Relaxed structures from a DFT study of these cases:
- Al vacancy in Cu3Al (Pmmn)
- interstitial Cu in Cu3Al (Pmmn)
- interstitial Al in Cu3Al (Pmmn)
- Cu on Al's site in Cu3Al (Pmmn)
- Cu vacancy in Cu3Al (Pmmn)
- Al on Cu's site in Cu3Al (Pmmn)

They can include metastable forms and reference structures, such as a clean host or a free molecule. Learned potentials proposed many of the starting structures, and made any amorphous part.

A periodic cell (Al48Cu145), relaxed in r2SCAN:
193
Lattice="0 -10.2791 -8.9549 0 -10.2791 8.9549 -12.5612 0 8.9549" pbc="T T T"
Cu -2.086 -10.279 -7.412
Cu -0.001 -12.861 -5.922
Al -0.002 -10.279 -5.925
Cu -0.001 -7.697 -5.922
Cu -2.098 -11.563 -5.19
Cu -2.098 -8.995 -5.19
Cu -0.005 -14.151 -3.728
Cu -4.183 -11.558 -3.737
Cu -0.003 -11.577 -3.716
Cu -4.183 -9 -3.737
Cu -0.003 -8.981 -3.716
Cu -0.005 -6.407 -3.728
Al -2.091 -12.858 -2.976
Cu -6.274 -10.279 -2.991
Cu -2.089 -10.279 -2.983
Al -2.091 -7.7 -2.976
Cu -0.015 -18.06 -1.506
Al 0.001 -15.453 -1.505
Cu -0.001 -12.864 -1.482
Cu -4.179 -12.844 -1.483
Al -8.34 -10.279 -1.491
Al -4.18 -10.279 -1.495
Al 0.001 -10.279 -1.492
Cu -4.179 -7.714 -1.483
Cu -0.001 -7.695 -1.482
Al -4.193 -5.151 -1.497
Al 0.001 -5.105 -1.505
Cu -0.015 -2.498 -1.506
Cu -2.095 -16.723 -0.759
Cu -2.089 -14.17 -0.761
Cu -2.086 -11.566 -0.76
Cu -2.086 -8.992 -0.76
Cu -2.089 -6.389 -0.761
Cu -2.095 -3.835 -0.759
Cu -6.277 -14.138 -0.731
Cu -6.266 -11.562 -0.738
Cu -6.266 -8.996 -0.738
Cu -6.277 -6.42 -0.731
Cu -4.184 -16.722 0.727
Cu -0.002 -16.722 0.729
Cu -8.377 -14.133 0.729
Cu -4.188 -14.148 0.721
Cu -4.178 -11.575 0.728
Cu -4.178 -8.983 0.728
Cu -8.377 -6.426 0.729
Cu -4.188 -6.41 0.721
Cu -4.184 -3.836 0.727
Cu -0.002 -3.836 0.729
Cu -8.342 -11.575 0.759
Cu -8.342 -8.984 0.759
Al -2.081 -12.896 1.415
Cu -2.085 -10.279 1.434
Al -2.081 -7.663 1.415
Al -2.1 -17.974 1.547
Cu -6.279 -15.419 1.5
Cu -2.09 -15.433 1.472
Al -10.457 -12.87 1.531
Al -6.276 -12.863 1.492
Cu -10.474 -10.279 1.476
Cu -6.282 -10.279 1.465
Al -10.457 -7.688 1.531
Al -6.276 -7.695 1.492
Cu -6.279 -5.139 1.5
Cu -2.09 -5.125 1.472
Al -2.1 -2.584 1.547
Cu -4.173 -12.883 2.937
Al -4.239 -10.279 2.931
Cu -4.173 -7.675 2.937
Cu -4.192 -18.002 2.989
Al -8.368 -15.419 2.979
Al -4.184 -15.444 2.961
Al 0 -15.429 2.977
Cu -8.391 -12.869 2.994
Al -8.418 -10.279 2.974
Cu -8.391 -7.689 2.994
Al -8.368 -5.139 2.979
Al -4.184 -5.115 2.961
Al 0 -5.13 2.977
Cu -4.192 -2.557 2.989
Cu -1.981 -11.672 3.534
Cu -1.981 -8.886 3.534
Cu -6.275 -19.279 3.74
Cu -6.276 -16.697 3.743
Cu -2.088 -14.158 3.731
Cu -10.479 -11.563 3.747
Cu -6.367 -11.561 3.687
Cu -10.479 -8.995 3.747
Cu -6.367 -8.997 3.687
Cu -2.088 -6.401 3.731
Cu -6.276 -3.861 3.743
Cu -6.275 -1.279 3.74
Cu -2.098 -16.691 3.755
Cu -10.475 -14.153 3.752
Cu -6.269 -14.127 3.759
Cu -10.475 -6.405 3.752
Cu -6.269 -6.431 3.759
Cu -2.098 -3.867 3.755
Cu -3.017 -10.279 5.009
Cu -8.364 -19.272 5.215
Cu -8.375 -16.72 5.207
Cu -4.186 -16.75 5.217
Cu -4.187 -14.264 5.207
Cu -8.408 -14.152 5.206
Cu -0.015 -14.102 5.214
Cu -4.493 -11.916 5.164
Cu -8.399 -11.57 5.217
Cu -8.399 -8.988 5.217
Cu -4.493 -8.642 5.164
Cu -0.015 -6.456 5.214
Cu -8.408 -6.406 5.206
Cu -4.187 -6.294 5.207
Cu -8.375 -3.838 5.207
Cu -4.186 -3.809 5.217
Cu -8.364 -1.286 5.215
Al -2.147 -12.747 5.934
Cu -6.282 -10.279 5.934
Al -2.147 -7.812 5.934
Al -10.454 -17.989 5.988
Al -6.272 -18.002 5.975
Cu -6.298 -15.458 5.975
Cu -10.476 -15.432 5.966
Cu -2.087 -15.394 5.968
Al -10.48 -12.858 5.978
Al -6.415 -12.934 6.035
Cu -10.477 -10.279 5.967
Al -10.48 -7.7 5.978
Al -6.415 -7.624 6.035
Cu -2.087 -5.165 5.968
Cu -10.476 -5.126 5.966
Cu -6.298 -5.1 5.975
Al -10.454 -2.569 5.988
Al -6.272 -2.556 5.975
Cu -1.463 -10.279 6.484
Al -4.103 -10.279 7.351
Cu -8.336 -17.971 7.462
Al -8.379 -15.414 7.453
Cu -4.206 -12.868 7.465
Cu -8.411 -12.849 7.492
Al -8.369 -10.279 7.452
Cu -8.411 -7.709 7.492
Cu -4.206 -7.69 7.465
Al -8.379 -5.144 7.453
Al -4.193 -5.129 7.458
Cu -8.336 -2.587 7.462
Cu -10.475 -16.691 8.221
Cu -6.29 -14.153 8.246
Cu -10.47 -14.149 8.216
Cu -10.471 -11.559 8.213
Cu -6.259 -11.549 8.195
Cu -10.471 -9 8.213
Cu -6.259 -9.009 8.195
Cu -10.47 -6.409 8.216
Cu -6.29 -6.406 8.246
Cu -10.475 -3.867 8.221
Cu -10.348 -19.202 8.262
Cu -2.087 -11.602 8.348
Cu -2.087 -8.956 8.348
Cu -10.348 -1.356 8.262
Cu -12.547 -14.156 9.672
Cu -8.374 -14.135 9.7
Cu -12.552 -11.577 9.681
Cu -8.357 -11.567 9.682
Cu -4.189 -11.555 9.676
Cu -12.552 -8.981 9.681
Cu -8.357 -8.991 9.682
Cu -4.189 -9.003 9.676
Cu -12.547 -6.402 9.672
Cu -8.374 -6.423 9.7
Cu -12.546 -19.228 9.799
Cu -12.546 -1.33 9.799
Cu -10.468 -15.415 10.448
Al -10.448 -12.846 10.438
Al -6.274 -12.843 10.448
Cu -10.442 -10.279 10.425
Cu -6.275 -10.279 10.436
Al -10.448 -7.713 10.438
Al -6.274 -7.715 10.448
Cu -10.468 -5.143 10.448
Cu -12.51 -12.89 11.898
Cu -8.361 -12.848 11.939
Al -12.501 -10.279 11.889
Al -8.357 -10.279 11.926
Al -4.188 -10.279 11.931
Cu -12.51 -7.669 11.898
Cu -8.361 -7.71 11.939
Cu -10.46 -14.133 12.698
Cu -10.436 -11.557 12.693
Cu -10.436 -9.002 12.693
Cu -10.46 -6.425 12.698
Cu -12.507 -11.585 14.101
Cu -12.507 -8.974 14.101
Cu -10.446 -10.279 14.947
Al -12.229 -10.279 16.74

A periodic cell (Al48Cu145), relaxed in r2SCAN:
193
Lattice="0 -10.2791 -8.9549 0 -10.2791 8.9549 -12.5612 0 8.9549" pbc="T T T"
Cu -2.117 -10.253 -7.316
Cu 0 -7.706 -5.957
Cu -0.039 -12.933 -5.735
Al -0.051 -10.179 -5.738
Cu -2.133 -8.96 -5.153
Cu -2.126 -11.564 -5.142
Cu -4.208 -11.568 -3.715
Cu -4.202 -8.994 -3.723
Cu -0.007 -8.935 -3.65
Cu 0.001 -6.418 -3.734
Cu -0.009 -14.18 -3.65
Cu -0.011 -11.57 -3.645
Al -2.105 -12.863 -2.953
Cu -6.29 -10.278 -2.979
Cu -2.101 -10.269 -2.966
Al -2.106 -7.684 -2.953
Cu -0.011 -18.011 -1.468
Al -0.006 -15.456 -1.463
Al -4.188 -15.415 -1.487
Cu -0.007 -12.863 -1.451
Cu -4.187 -12.849 -1.473
Al -8.389 -10.293 -1.482
Al -4.187 -10.279 -1.484
Al -0.006 -10.265 -1.46
Cu -4.189 -7.711 -1.476
Cu -0.007 -7.674 -1.459
Al -4.183 -5.172 -1.497
Al -0.01 -5.107 -1.485
Cu -2.098 -16.751 -0.731
Cu -2.094 -14.159 -0.737
Cu -6.265 -14.135 -0.742
Cu -6.275 -11.56 -0.733
Cu -2.094 -11.558 -0.74
Cu -6.27 -9.003 -0.738
Cu -2.096 -8.98 -0.742
Cu -6.288 -6.433 -0.733
Cu -2.092 -6.368 -0.735
Cu -2.109 -3.737 -0.748
Cu -1.008 -1.279 0.003
Cu -0.001 -16.761 0.737
Cu -4.185 -16.721 0.737
Cu -8.296 -14.172 0.714
Cu -4.178 -14.134 0.742
Cu -8.334 -11.575 0.748
Cu -4.178 -11.568 0.747
Cu 0 -11.57 0.739
Cu -8.304 -8.951 0.723
Cu -4.179 -8.983 0.741
Cu 0 -8.969 0.736
Cu -8.366 -6.415 0.733
Cu -4.188 -6.416 0.732
Cu -4.198 -3.844 0.728
Al -2.082 -18.023 1.487
Cu -2.086 -15.453 1.461
Cu -6.263 -15.433 1.489
Al -6.25 -12.853 1.506
Al -2.088 -12.862 1.462
Cu -11.999 -11.557 1.46
Cu -6.254 -10.278 1.496
Cu -2.087 -10.265 1.452
Cu -10.24 -10.121 1.543
Al -10.47 -7.673 1.498
Al -6.262 -7.694 1.501
Al -2.088 -7.673 1.466
Cu -6.282 -5.13 1.495
Cu -2.081 -5.114 1.47
Al -10.244 -13.015 1.563
Al -2.127 -2.616 1.645
Cu -4.191 -18.002 2.98
Al -8.376 -15.423 2.967
Al -4.184 -15.441 2.959
Cu -8.298 -12.85 3.039
Cu -4.168 -12.851 3.005
Al -8.301 -10.28 3.03
Al -4.171 -10.271 2.988
Cu -8.378 -7.708 2.979
Cu -4.18 -7.686 2.968
Al -8.371 -5.141 2.973
Al -4.185 -5.128 2.967
Al -0.004 -5.132 2.98
Cu -4.214 -2.559 3.001
Cu -6.283 -19.281 3.746
Cu -6.282 -16.705 3.748
Cu -2.095 -16.707 3.735
Cu -6.271 -14.164 3.733
Cu -2.088 -14.188 3.657
Cu -10.492 -11.563 3.685
Cu -6.229 -11.558 3.749
Cu -2.083 -11.558 3.65
Cu -6.27 -8.972 3.733
Cu -2.086 -8.954 3.658
Cu -6.277 -6.413 3.745
Cu -2.091 -6.417 3.74
Cu -6.283 -3.857 3.741
Cu -6.29 -1.279 3.745
Cu -10.458 -14.184 3.787
Cu -10.454 -8.958 3.777
Cu -10.464 -6.399 3.753
Cu -2.119 -3.9 3.804
Cu -8.372 -19.271 5.214
Cu -8.379 -16.715 5.21
Cu -4.191 -16.727 5.202
Cu -8.384 -14.156 5.223
Cu -4.201 -14.168 5.178
Cu -8.426 -11.569 5.206
Cu -8.383 -8.964 5.222
Cu -4.197 -8.946 5.169
Cu -8.373 -6.423 5.207
Cu -4.186 -6.411 5.205
Cu -0.003 -6.435 5.216
Cu -8.373 -3.847 5.209
Cu -4.199 -3.847 5.227
Cu -8.365 -1.291 5.21
Cu -4.164 -11.565 5.27
Al -2.052 -12.939 5.756
Cu -2.065 -10.206 5.755
Al -6.352 -12.848 5.926
Cu -10.487 -10.276 5.95
Cu -6.353 -10.278 5.918
Al -10.471 -18.002 5.988
Al -6.283 -17.987 5.981
Cu -10.474 -15.443 5.988
Cu -6.276 -15.421 5.976
Cu -2.093 -15.419 5.959
Al -10.484 -12.858 5.967
Al -10.47 -7.685 5.997
Al -6.279 -7.705 5.988
Al -2.09 -7.72 5.978
Cu -2.103 -5.168 5.997
Cu -10.465 -5.124 5.975
Cu -6.281 -5.139 5.965
Al -10.443 -2.558 5.965
Al -6.289 -2.571 5.984
Cu -12.536 -2.604 7.306
Cu -4.406 -12.999 7.409
Al -8.403 -10.275 7.449
Al -4.4 -10.122 7.392
Al -8.369 -5.137 7.443
Cu -8.372 -17.997 7.459
Al -8.391 -15.433 7.454
Cu -8.401 -12.85 7.458
Cu -8.39 -7.696 7.466
Cu -4.182 -7.672 7.464
Cu -8.386 -2.562 7.48
Cu -2.634 -11.575 7.552
Cu -10.455 -19.282 8.226
Cu -10.466 -16.711 8.223
Cu -6.347 -14.174 8.23
Cu -10.476 -14.144 8.213
Cu -10.477 -11.56 8.207
Cu -6.321 -11.553 8.207
Cu -2.107 -9.136 8.221
Cu -10.476 -8.994 8.212
Cu -6.354 -8.96 8.238
Cu -10.468 -6.408 8.219
Cu -6.285 -6.408 8.223
Cu -10.457 -3.857 8.229
Cu -10.539 -1.281 8.306
Cu -4.133 -11.567 9.616
Cu -12.54 -19.397 9.707
Cu -12.559 -14.148 9.697
Cu -8.385 -14.125 9.692
Cu -8.38 -11.568 9.687
Cu -8.388 -8.993 9.695
Cu -4.197 -8.993 9.681
Cu -12.558 -6.376 9.688
Cu -8.369 -6.442 9.687
Cu -12.542 -3.708 9.693
Cu -10.466 -15.416 10.431
Al -10.468 -12.849 10.438
Al -6.269 -12.836 10.439
Cu -10.468 -10.28 10.427
Cu -6.272 -10.286 10.431
Al -10.467 -7.715 10.441
Cu -10.473 -5.18 10.447
Al -6.285 -7.713 10.465
Al -12.55 -15.441 11.909
Cu -12.554 -12.858 11.919
Cu -8.366 -12.85 11.934
Al -12.55 -10.266 11.905
Al -8.367 -10.278 11.926
Al -4.212 -10.289 11.944
Cu -12.553 -7.683 11.913
Cu -8.374 -7.71 11.944
Cu -10.453 -14.133 12.678
Cu -10.448 -11.56 12.669
Cu -10.456 -9.002 12.682
Cu -10.47 -6.439 12.705
Cu -12.526 -14.165 14.106
Cu -12.531 -11.564 14.094
Cu -12.541 -8.951 14.101
Cu -10.438 -10.291 14.907
Al -12.524 -10.222 16.249

A periodic cell (Al47Cu144), relaxed in r2SCAN:
191
Lattice="0 -10.2791 -8.9549 0 -10.2791 8.9549 -12.5612 0 8.9549" pbc="T T T"
Cu 0 -12.849 -5.957
Al 0 -10.279 -5.985
Cu 0 -7.709 -5.957
Cu -2.089 -11.558 -5.219
Cu -2.089 -9.001 -5.219
Cu 0 -14.13 -3.737
Cu -4.185 -11.57 -3.745
Cu 0 -11.567 -3.738
Cu -4.185 -8.989 -3.745
Cu 0 -8.991 -3.738
Cu 0 -6.428 -3.737
Al -2.093 -12.851 -2.98
Cu -6.282 -10.279 -2.991
Cu -2.093 -10.279 -2.989
Al -2.093 -7.707 -2.98
Cu 0 -18.037 -1.492
Al 0 -15.434 -1.503
Cu -4.187 -12.85 -1.489
Cu 0 -12.851 -1.484
Al -8.385 -10.279 -1.503
Al -4.191 -10.279 -1.5
Al 0 -10.279 -1.492
Cu -4.187 -7.708 -1.489
Cu 0 -7.708 -1.484
Al 0 -5.125 -1.503
Cu 0 -2.521 -1.492
Cu -2.087 -16.711 -0.738
Cu -6.279 -14.139 -0.734
Cu -2.092 -14.144 -0.737
Cu -6.285 -11.559 -0.736
Cu -2.094 -11.561 -0.736
Cu -6.285 -9 -0.736
Cu -2.094 -8.997 -0.736
Cu -6.279 -6.419 -0.734
Cu -2.092 -6.414 -0.737
Cu -2.087 -3.847 -0.738
Cu 0 -19.296 0.709
Cu -4.183 -16.713 0.733
Cu 0 -16.73 0.726
Cu -8.378 -14.124 0.733
Cu -4.185 -14.131 0.736
Cu 0 -14.142 0.731
Cu -8.373 -11.567 0.734
Cu -4.187 -11.569 0.736
Cu 0 -11.573 0.744
Cu -8.373 -8.991 0.734
Cu -4.187 -8.989 0.736
Cu 0 -8.985 0.744
Cu -8.378 -6.434 0.733
Cu -4.185 -6.427 0.736
Cu 0 -6.416 0.731
Cu -4.183 -3.845 0.733
Cu 0 -3.829 0.726
Cu 0 -1.262 0.709
Al -2.087 -18 1.491
Cu -6.281 -15.419 1.489
Cu -2.092 -15.425 1.487
Al -6.279 -12.85 1.5
Al -2.093 -12.852 1.5
Al -10.475 -12.837 1.491
Cu -10.477 -10.279 1.467
Cu -6.28 -10.279 1.488
Cu -2.091 -10.279 1.49
Al -10.475 -7.721 1.491
Al -6.279 -7.708 1.5
Al -2.093 -7.706 1.5
Cu -6.281 -5.14 1.489
Cu -2.092 -5.133 1.487
Al -2.087 -2.558 1.491
Cu -4.183 -17.987 2.986
Al -8.375 -15.42 2.978
Al -4.186 -15.417 2.978
Al 0 -15.423 2.973
Cu -8.378 -12.85 2.986
Cu 0 -12.852 2.991
Cu -4.184 -12.847 2.991
Al -8.381 -10.279 2.973
Al -4.185 -10.279 2.98
Al 0 -10.279 2.995
Cu -8.378 -7.708 2.986
Cu -4.184 -7.711 2.991
Cu 0 -7.706 2.991
Al -8.375 -5.138 2.978
Al -4.186 -5.141 2.978
Al 0 -5.135 2.973
Cu -4.183 -2.571 2.986
Cu -6.276 -19.278 3.737
Cu -6.282 -16.699 3.744
Cu -2.092 -16.699 3.74
Cu -10.469 -14.139 3.74
Cu -6.279 -14.139 3.744
Cu -2.091 -14.135 3.744
Cu -10.472 -11.558 3.736
Cu -6.285 -11.559 3.737
Cu -2.086 -11.557 3.75
Cu -10.472 -9.001 3.736
Cu -6.285 -8.999 3.737
Cu -2.086 -9.002 3.75
Cu -10.469 -6.42 3.74
Cu -6.279 -6.42 3.744
Cu -2.091 -6.423 3.744
Cu -6.282 -3.859 3.744
Cu -2.092 -3.859 3.74
Cu -6.276 -1.28 3.737
Cu -8.372 -19.269 5.212
Cu -8.379 -16.713 5.216
Cu -4.184 -16.705 5.213
Cu -8.377 -14.132 5.213
Cu -4.183 -14.125 5.216
Cu 0 -14.127 5.207
Cu -8.376 -11.57 5.21
Cu -4.189 -11.568 5.212
Cu 0 -11.554 5.245
Cu -8.376 -8.989 5.21
Cu -4.189 -8.99 5.212
Cu 0 -9.004 5.245
Cu -8.377 -6.426 5.213
Cu -4.183 -6.434 5.216
Cu 0 -6.431 5.207
Cu -4.184 -3.853 5.213
Cu -8.379 -3.845 5.216
Cu -8.372 -1.289 5.212
Al -10.477 -18.003 5.983
Al -6.279 -17.989 5.976
Cu -10.472 -15.426 5.967
Cu -6.281 -15.419 5.969
Cu -2.089 -15.411 5.967
Al -10.468 -12.851 5.975
Al -6.282 -12.849 5.976
Al -2.084 -12.834 5.983
Cu -10.468 -10.279 5.965
Cu -6.279 -10.279 5.964
Cu -2.065 -10.279 5.981
Al -10.468 -7.707 5.975
Al -6.282 -7.709 5.976
Al -2.084 -7.724 5.983
Cu -10.472 -5.132 5.967
Cu -6.281 -5.14 5.969
Cu -2.089 -5.147 5.967
Al -10.477 -2.555 5.983
Al -6.279 -2.57 5.976
Cu -8.373 -17.99 7.464
Al -8.378 -15.423 7.456
Al -4.183 -15.414 7.456
Cu -8.374 -12.85 7.466
Cu -4.188 -12.847 7.464
Al -8.371 -10.279 7.455
Al -4.176 -10.279 7.452
Cu -8.374 -7.708 7.466
Cu -4.188 -7.711 7.464
Al -8.378 -5.135 7.456
Al -4.183 -5.144 7.456
Cu -8.373 -2.568 7.464
Cu -10.494 -19.293 8.209
Cu -10.474 -16.711 8.217
Cu -10.469 -14.144 8.218
Cu -6.282 -14.139 8.221
Cu -10.467 -11.561 8.219
Cu -6.277 -11.559 8.219
Cu -2.067 -11.545 8.209
Cu -10.467 -8.997 8.219
Cu -6.277 -9 8.219
Cu -2.067 -9.014 8.209
Cu -10.469 -6.414 8.218
Cu -6.282 -6.419 8.221
Cu -10.474 -3.847 8.217
Cu -10.494 -1.266 8.209
Cu -8.376 -14.131 9.691
Cu -8.374 -11.569 9.691
Cu -4.188 -11.567 9.689
Cu -8.374 -8.989 9.691
Cu -4.188 -8.991 9.689
Cu -8.376 -6.427 9.691
Cu -10.47 -15.425 10.442
Cu -10.47 -10.279 10.445
Cu -6.282 -10.279 10.443
Cu -2.084 -10.279 10.422
Cu -10.47 -5.133 10.442
Al -10.468 -12.852 10.455
Al -6.282 -12.85 10.455
Al -10.468 -7.706 10.455
Al -6.282 -7.708 10.455
Cu -8.377 -12.847 11.946
Al -8.376 -10.279 11.935
Al -4.181 -10.279 11.928
Cu -8.377 -7.711 11.946
Cu -10.47 -14.135 12.699
Cu -10.475 -11.557 12.705
Cu -10.475 -9.002 12.705
Cu -10.47 -6.423 12.699
Cu -10.496 -10.279 14.936

A periodic cell (Al48Cu143), relaxed in r2SCAN:
191
Lattice="0 -10.2791 -8.9549 0 -10.2791 8.9549 -12.5612 0 8.9549" pbc="T T T"
Cu 0 -12.849 -5.957
Al 0 -10.28 -5.967
Cu 0 -7.714 -5.969
Cu -2.093 -11.558 -5.212
Cu -2.093 -8.995 -5.211
Cu 0 -14.131 -3.735
Cu -4.189 -11.567 -3.74
Cu 0 -11.567 -3.735
Cu -4.186 -8.982 -3.74
Cu 0 -8.984 -3.739
Cu 0 -6.421 -3.743
Al -2.095 -12.849 -2.979
Cu -6.281 -10.279 -2.988
Cu -2.094 -10.274 -2.99
Al -2.092 -7.696 -2.979
Cu -2.076 -5.113 -2.975
Cu 0 -18.013 -1.494
Al 0 -15.427 -1.5
Cu -4.19 -12.849 -1.489
Cu 0 -12.849 -1.488
Al -8.374 -10.283 -1.498
Al -4.189 -10.277 -1.499
Al 0 -10.27 -1.5
Cu -4.186 -7.706 -1.488
Cu 0 -7.684 -1.494
Al 0 -5.056 -1.509
Cu -2.093 -16.707 -0.742
Cu -6.284 -14.138 -0.735
Cu -2.094 -14.141 -0.74
Cu -6.284 -11.56 -0.735
Cu -2.094 -11.557 -0.74
Cu -6.281 -8.999 -0.734
Cu -2.093 -8.991 -0.742
Cu -6.28 -6.42 -0.734
Cu -2.088 -6.408 -0.735
Cu -2.089 -3.852 -0.719
Cu 0 -19.291 0.728
Cu -4.186 -16.712 0.735
Cu 0 -16.724 0.726
Cu -8.367 -14.129 0.744
Cu -4.187 -14.13 0.734
Cu 0 -14.133 0.729
Cu -8.367 -11.568 0.744
Cu -4.187 -11.568 0.734
Cu 0 -11.565 0.729
Cu -8.378 -8.994 0.736
Cu -4.186 -8.986 0.735
Cu 0 -8.974 0.726
Cu -8.375 -6.433 0.735
Cu -4.183 -6.425 0.736
Cu 0 -6.406 0.728
Cu -4.194 -3.85 0.744
Cu 0 -3.834 0.728
Cu 0 -1.306 0.728
Al -2.092 -17.992 1.499
Cu -6.277 -15.422 1.491
Cu -2.095 -15.422 1.481
Al -10.472 -12.849 1.498
Al -6.276 -12.849 1.502
Al -2.095 -12.849 1.494
Cu -10.469 -10.282 1.494
Cu -6.277 -10.276 1.491
Cu -2.095 -10.276 1.481
Al -10.469 -7.712 1.499
Al -6.281 -7.709 1.501
Al -2.092 -7.706 1.499
Cu -6.284 -5.143 1.491
Cu -2.092 -5.136 1.494
Al -2.089 -2.57 1.498
Cu -2.092 -0.003 1.494
Cu -4.185 -17.985 2.991
Al -8.372 -15.421 2.982
Al -4.185 -15.415 2.979
Al 0 -15.427 2.958
Cu -8.377 -12.849 2.99
Cu -4.183 -12.849 2.99
Cu 0 -12.849 2.975
Al -8.372 -10.276 2.982
Al -4.185 -10.282 2.979
Al 0 -10.271 2.958
Cu -8.376 -7.706 2.991
Cu -4.185 -7.712 2.991
Cu 0 -7.705 2.986
Al -8.376 -5.136 2.979
Al -4.189 -5.142 2.982
Al 0 -5.139 2.988
Cu -4.184 -2.57 2.99
Cu -6.285 -19.278 3.746
Cu -6.276 -16.699 3.746
Cu -2.091 -16.69 3.745
Cu -10.468 -14.139 3.743
Cu -6.28 -14.138 3.742
Cu -2.091 -14.133 3.742
Cu -10.468 -11.558 3.743
Cu -6.28 -11.56 3.742
Cu -2.091 -11.565 3.742
Cu -10.468 -8.995 3.744
Cu -6.276 -8.999 3.746
Cu -2.091 -9.007 3.745
Cu -10.471 -6.411 3.745
Cu -6.285 -6.42 3.746
Cu -2.093 -6.424 3.744
Cu -6.281 -3.859 3.742
Cu -2.093 -3.86 3.743
Cu -6.281 -1.281 3.742
Cu -8.384 -19.28 5.218
Cu -8.375 -16.716 5.215
Cu -4.178 -16.696 5.218
Cu -8.372 -14.13 5.215
Cu -4.179 -14.122 5.214
Cu 0 -14.127 5.184
Cu -8.372 -11.567 5.215
Cu -4.179 -11.576 5.214
Cu 0 -11.571 5.184
Cu -8.375 -8.982 5.215
Cu -4.178 -9.001 5.218
Cu 0 -8.997 5.212
Cu -8.384 -6.417 5.218
Cu -4.186 -6.437 5.215
Cu 0 -6.435 5.216
Cu -4.189 -3.851 5.215
Cu -8.382 -3.843 5.214
Cu -8.382 -1.297 5.214
Al -10.469 -18.002 5.976
Al -6.281 -17.988 5.978
Cu -10.467 -15.424 5.964
Cu -6.281 -15.419 5.967
Al -10.466 -12.849 5.976
Al -6.273 -12.849 5.979
Al -2.041 -12.849 6.022
Cu -10.467 -10.274 5.964
Cu -6.281 -10.279 5.967
Cu -2.076 -10.305 5.98
Al -10.469 -7.696 5.976
Al -6.281 -7.709 5.978
Al -2.092 -7.722 5.976
Cu -10.485 -5.113 5.98
Cu -6.281 -5.14 5.967
Cu -2.094 -5.145 5.964
Al -10.52 -2.57 6.022
Al -6.289 -2.57 5.979
Al 0 -10.363 7.446
Cu -8.375 -17.992 7.467
Al -8.373 -15.421 7.456
Al -4.187 -15.415 7.456
Cu -8.371 -12.849 7.466
Cu -4.173 -12.849 7.471
Al -8.373 -10.277 7.456
Al -4.187 -10.283 7.456
Cu -8.375 -7.706 7.467
Cu -4.186 -7.713 7.467
Al -8.374 -5.136 7.456
Al -4.189 -5.142 7.456
Cu -8.389 -2.57 7.471
Cu -10.473 -19.29 8.22
Cu -10.469 -16.707 8.213
Cu -10.467 -14.141 8.215
Cu -6.277 -14.138 8.22
Cu -10.467 -11.557 8.215
Cu -6.277 -11.56 8.22
Cu -2.089 -11.567 8.236
Cu -10.469 -8.991 8.213
Cu -6.28 -8.999 8.22
Cu -2.088 -9.011 8.22
Cu -10.473 -6.408 8.22
Cu -6.281 -6.42 8.22
Cu -10.472 -3.852 8.236
Cu -10.472 -1.288 8.236
Cu -8.374 -14.13 9.689
Cu -8.374 -11.568 9.689
Cu -4.194 -11.568 9.699
Cu -8.375 -8.986 9.69
Cu -4.183 -8.994 9.691
Cu -8.378 -6.425 9.691
Cu -10.467 -15.422 10.436
Al -10.466 -12.849 10.449
Cu -10.467 -10.276 10.436
Cu -6.284 -10.276 10.446
Cu -10.469 -5.136 10.449
Al -6.285 -12.849 10.457
Al -10.469 -7.706 10.454
Al -6.281 -7.709 10.456
Cu -8.378 -12.849 11.945
Al -8.376 -10.282 11.934
Al -4.189 -10.276 11.937
Cu -8.376 -7.712 11.946
Cu -10.47 -14.133 12.697
Cu -10.47 -11.565 12.697
Cu -10.471 -9.007 12.7
Cu -10.468 -6.424 12.699
Cu -10.485 -10.305 14.935
